Relaxed surfaces of Mn2IrAu (P4/mmm)

Miller indices refer to the conventional cell with roughly a = 2.8 Å, c = 7.4 Å. A slab's termination, or an adsorbate's site, needn't be the most stable one. Unless it was free, the lattice is the bulk crystal's, which may come from another functional.

A (102) slab (8 Au, 8 Ir and 16 Mn atoms), relaxed in RPBE:
32
Lattice="5.7245 0 0 0 9.4135 0 0 0 21.3157" pbc="T T F"
Au 0 1.287 7.089
Au 2.862 1.287 7.089
Mn 1.431 8.181 7.149
Mn 4.293 8.181 7.149
Mn 1.431 3.722 7.34
Mn 4.293 3.722 7.34
Ir 0 5.989 7.396
Ir 2.862 5.989 7.396
Mn 1.431 1.953 9.513
Mn 4.293 1.953 9.513
Mn 1.431 6.437 9.469
Mn 4.293 6.437 9.469
Au 0 8.916 9.49
Au 2.862 8.916 9.49
Ir 0 4.189 9.583
Ir 2.862 4.189 9.583
Ir 0 2.454 11.733
Ir 2.862 2.454 11.733
Mn 1.431 0.206 11.846
Mn 4.293 0.206 11.846
Mn 1.431 4.69 11.802
Mn 4.293 4.69 11.802
Au 0 7.141 11.825
Au 2.862 7.141 11.825
Ir 0 0.653 13.92
Ir 2.862 0.653 13.92
Mn 1.431 2.921 13.975
Mn 4.293 2.921 13.975
Au 0 5.355 14.227
Au 2.862 5.355 14.227
Mn 1.431 7.876 14.167
Mn 4.293 7.876 14.167

A (102) slab with N added as an adsorbate (16 Au, 16 Ir, 32 Mn and 1 N atoms), relaxed in RPBE with the first 32 atoms held:
65
Lattice="5.7245 9.4135 0 -5.7245 9.4135 0 0 0 21.3157" pbc="T T F"
Au 0 1.287 5.839
Au -2.862 10.701 5.839
Au 0 10.701 5.839
Au 2.862 10.701 5.839
Mn -4.293 8.181 5.899
Mn -1.431 8.181 5.899
Mn 1.431 8.181 5.899
Mn 4.293 8.181 5.899
Mn -1.431 3.722 6.09
Mn 1.431 3.722 6.09
Ir -2.862 5.989 6.146
Ir 0 5.989 6.146
Ir 2.862 5.989 6.146
Mn -1.431 13.135 6.09
Mn 1.431 13.135 6.09
Ir 0 15.403 6.146
Mn -1.431 6.437 8.219
Mn 1.431 6.437 8.219
Au -2.862 8.916 8.24
Au 0 8.916 8.24
Au 2.862 8.916 8.24
Mn -1.431 15.85 8.219
Mn 1.431 15.85 8.219
Au 0 18.329 8.24
Ir 0 4.189 8.333
Mn -4.293 11.367 8.263
Mn -1.431 11.367 8.263
Mn 1.431 11.367 8.263
Mn 4.293 11.367 8.263
Ir -2.862 13.603 8.333
Ir 0 13.603 8.333
Ir 2.862 13.603 8.333
Ir -0.004 2.447 10.481
Mn -1.428 4.686 10.547
Ir -2.862 11.862 10.469
Ir 0.004 11.86 10.481
Ir 2.862 11.863 10.474
Mn 1.428 14.099 10.547
Mn 1.427 4.684 10.551
Au -2.862 7.131 10.571
Au 2.862 7.125 10.572
Au -0.012 7.159 10.607
Mn -4.275 9.634 10.604
Mn -1.449 9.634 10.604
Mn 1.437 9.614 10.575
Mn 4.288 9.614 10.575
Mn -1.427 14.097 10.551
Au 0.012 16.573 10.607
Ir -0.05 0.63 12.648
Ir 0.05 10.043 12.648
Mn -1.431 2.888 12.721
Mn 1.441 2.875 12.707
Ir 2.862 10.032 12.658
Ir -2.862 10.057 12.723
Mn -1.441 12.289 12.707
Mn 1.431 12.302 12.721
Au -2.862 5.292 12.939
Mn 1.439 7.835 12.928
Mn 4.286 7.835 12.928
Au 0.008 5.32 12.965
Au 2.862 5.32 12.977
Mn -4.327 7.805 13.009
Mn -1.398 7.805 13.009
Au -0.008 14.733 12.965
N -2.862 8.534 13.921

A (102) slab with N added as an adsorbate (16 Au, 16 Ir, 32 Mn and 1 N atoms), relaxed in RPBE with the first 32 atoms held:
65
Lattice="5.7245 9.4135 0 -5.7245 9.4135 0 0 0 21.3157" pbc="T T F"
Au 0 1.287 5.839
Au -2.862 10.701 5.839
Au 0 10.701 5.839
Au 2.862 10.701 5.839
Mn -4.293 8.181 5.899
Mn -1.431 8.181 5.899
Mn 1.431 8.181 5.899
Mn 4.293 8.181 5.899
Mn -1.431 3.722 6.09
Mn 1.431 3.722 6.09
Ir -2.862 5.989 6.146
Ir 0 5.989 6.146
Ir 2.862 5.989 6.146
Mn -1.431 13.135 6.09
Mn 1.431 13.135 6.09
Ir 0 15.403 6.146
Mn -1.431 6.437 8.219
Mn 1.431 6.437 8.219
Au -2.862 8.916 8.24
Au 0 8.916 8.24
Au 2.862 8.916 8.24
Mn -1.431 15.85 8.219
Mn 1.431 15.85 8.219
Au 0 18.329 8.24
Ir 0 4.189 8.333
Mn -4.293 11.367 8.263
Mn -1.431 11.367 8.263
Mn 1.431 11.367 8.263
Mn 4.293 11.367 8.263
Ir -2.862 13.603 8.333
Ir 0 13.603 8.333
Ir 2.862 13.603 8.333
Ir 0 2.444 10.461
Ir -2.868 11.875 10.512
Ir 0 11.877 10.48
Ir 2.868 11.875 10.512
Mn -1.428 14.112 10.547
Mn 1.428 14.112 10.547
Mn -1.43 4.687 10.553
Mn 1.43 4.687 10.553
Au -2.86 7.143 10.565
Au 0 7.146 10.555
Au 2.86 7.143 10.565
Mn -4.294 9.629 10.599
Mn -1.423 9.623 10.574
Mn 1.423 9.623 10.574
Mn 4.294 9.629 10.599
Au 0 16.586 10.596
Ir -2.81 10.05 12.648
Ir 2.81 10.05 12.648
Ir 0 0.59 12.712
Ir 0 10.067 12.658
Mn -1.429 12.338 12.729
Mn 1.429 12.338 12.729
Mn -1.448 2.928 12.754
Mn 1.448 2.928 12.754
Au 0 5.415 12.94
Mn -4.259 7.855 12.914
Mn -1.419 7.871 12.911
Mn 1.419 7.871 12.911
Mn 4.259 7.855 12.914
Au -2.863 5.356 12.966
Au 2.863 5.356 12.966
Au 0 14.77 12.978
N 0 2.221 13.718

A (102) slab (16 Au, 16 Ir and 32 Mn atoms), relaxed in RPBE with the first 32 atoms held:
64
Lattice="5.7245 9.4135 0 -5.7245 9.4135 0 0 0 21.3157" pbc="T T F"
Au 0 1.287 5.839
Au -2.862 10.701 5.839
Au 0 10.701 5.839
Au 2.862 10.701 5.839
Mn -4.293 8.181 5.899
Mn -1.431 8.181 5.899
Mn 1.431 8.181 5.899
Mn 4.293 8.181 5.899
Mn -1.431 3.722 6.09
Mn 1.431 3.722 6.09
Ir -2.862 5.989 6.146
Ir 0 5.989 6.146
Ir 2.862 5.989 6.146
Mn -1.431 13.135 6.09
Mn 1.431 13.135 6.09
Ir 0 15.403 6.146
Mn -1.431 6.437 8.219
Mn 1.431 6.437 8.219
Au -2.862 8.916 8.24
Au 0 8.916 8.24
Au 2.862 8.916 8.24
Mn -1.431 15.85 8.219
Mn 1.431 15.85 8.219
Au 0 18.329 8.24
Ir 0 4.189 8.333
Mn -4.293 11.367 8.263
Mn -1.431 11.367 8.263
Mn 1.431 11.367 8.263
Mn 4.293 11.367 8.263
Ir -2.862 13.603 8.333
Ir 0 13.603 8.333
Ir 2.862 13.603 8.333
Ir 0 2.448 10.483
Ir -2.862 11.862 10.482
Ir 0 11.862 10.483
Ir 2.862 11.862 10.483
Mn -1.431 4.685 10.55
Mn 1.43 4.685 10.551
Au -2.862 7.14 10.578
Au -0.001 7.14 10.576
Au 2.862 7.136 10.574
Mn -4.291 9.616 10.597
Mn -1.434 9.616 10.597
Mn 1.432 9.617 10.597
Mn 4.293 9.617 10.597
Mn -1.43 14.098 10.551
Mn 1.431 14.098 10.55
Au 0.001 16.553 10.576
Ir 0 0.646 12.671
Mn -1.431 2.914 12.722
Mn 1.432 2.911 12.723
Ir -2.862 10.058 12.674
Ir 0 10.059 12.671
Ir 2.862 10.06 12.671
Mn -1.432 12.325 12.723
Mn 1.431 12.328 12.722
Mn -4.294 7.868 12.921
Mn -1.431 7.868 12.921
Mn 1.433 7.868 12.915
Mn 4.292 7.868 12.915
Au 2.862 5.349 12.973
Au -2.862 5.352 12.977
Au -0.001 5.351 12.973
Au 0.001 14.764 12.973
